Relaxed structures from a DFT study of the gas-phase abstraction TiBr4 + CH3 → TiBr3 + CH3Br

They can include metastable forms and fragments. Learned potentials proposed many of the starting structures.

A free molecule (3 Br and 1 Ti atoms, doublet), relaxed in ωB97X-D3(BJ):
4
pbc="F F F"
Ti 0 0.002 0.002
Br 1.765 0.833 -1.278
Br 0.216 -2.056 1.079
Br -1.981 1.221 0.197

The products' complex (4 Br, 1 C, 3 H and 1 Ti atoms, doublet), relaxed in ωB97X-D3(BJ):
9
pbc="F F F"
Ti -0.017 -1.689 -0.394
Br 0.257 -3.52 1.106
Br -2.224 -1.227 -1.106
Br 0.238 0.098 1.427
Br 1.824 -1.132 -1.766
C 0.009 1.674 0.32
H 0.807 1.656 -0.43
H 0.088 2.542 0.983
H -0.982 1.599 -0.141

The reactants' complex (4 Br, 1 C, 3 H and 1 Ti atoms, doublet), relaxed in ωB97X-D3(BJ):
9
pbc="F F F"
Ti 0.04 -0.046 -1.223
Br -1.829 1.273 -0.84
Br 2.082 0.923 -0.703
Br -0.176 -2.284 -0.654
Br 0.117 -0.13 -3.527
C -0.055 0.062 1.637
H -1.041 -0.391 1.755
H 0.035 1.146 1.733
H 0.828 -0.553 1.822
